Relaxed surfaces of Cs2Cu2ThS4 (C2/m)

Miller indices refer to the conventional cell with roughly a = 14.8 Å, b = 4.1 Å, c = 8.2 Å, beta = 108.8°. A slab's termination, or an adsorbate's site, needn't be the most stable one. Unless it was free, the lattice is the bulk crystal's, which may come from another functional.

A (001) slab (4 Cs, 4 Cu, 8 S and 2 Th atoms), relaxed in r2SCAN:
18
Lattice="4.092 0 0 -2.046 7.3954 0 0 0 30.8618" pbc="T T F"
Cs 0 3.281 8.412
S 2.046 0.94 9.843
S 2.046 4.805 10.489
Cu 2.046 2.627 11.474
Th 2.046 7.375 11.514
Cu 0 4.692 11.76
S 0 2.49 12.726
S 0 6.481 13.246
Cs 2.046 4.173 14.94
Cs 0 0.61 15.921
S 0 5.696 17.616
S 2.046 2.292 18.136
Cu 2.046 0.09 19.102
Th 2.046 4.803 19.348
Cu 0 2.155 19.388
S 2.046 7.373 20.373
S 0 3.842 21.019
Cs 2.046 1.502 22.45

A (20-1) slab (6 Cs, 6 Cu, 12 S and 3 Th atoms), relaxed in r2SCAN:
27
Lattice="4.092 0 0 2.046 9.103 0 0 0 33.6556" pbc="T T F"
Cs 2.046 5.291 8.502
Cu 2.046 1.501 8.718
S 4.092 8.274 8.857
S 4.092 2.457 9.022
Th 0 0.001 10.565
S 2.046 6.774 12.055
S 2.046 0.936 12.258
Cs 4.092 4.022 12.29
Cu 4.092 7.778 12.875
Cu 2.046 6.492 14.459
Cs 4.092 1.159 15.073
S 2.046 4.249 15.155
S 4.092 7.499 15.244
Th 4.092 5.218 16.828
S 4.092 2.936 18.411
S 2.046 6.187 18.501
Cs 2.046 0.174 18.582
Cu 2.046 3.943 19.196
Cu 4.092 2.658 20.781
S 4.092 0.397 21.397
Cs 4.092 6.414 21.365
S 2.046 3.662 21.601
Th 2.046 1.331 23.091
S 4.092 7.979 24.634
S 4.092 2.162 24.798
Cu 2.046 8.934 24.937
Cs 2.046 5.145 25.154
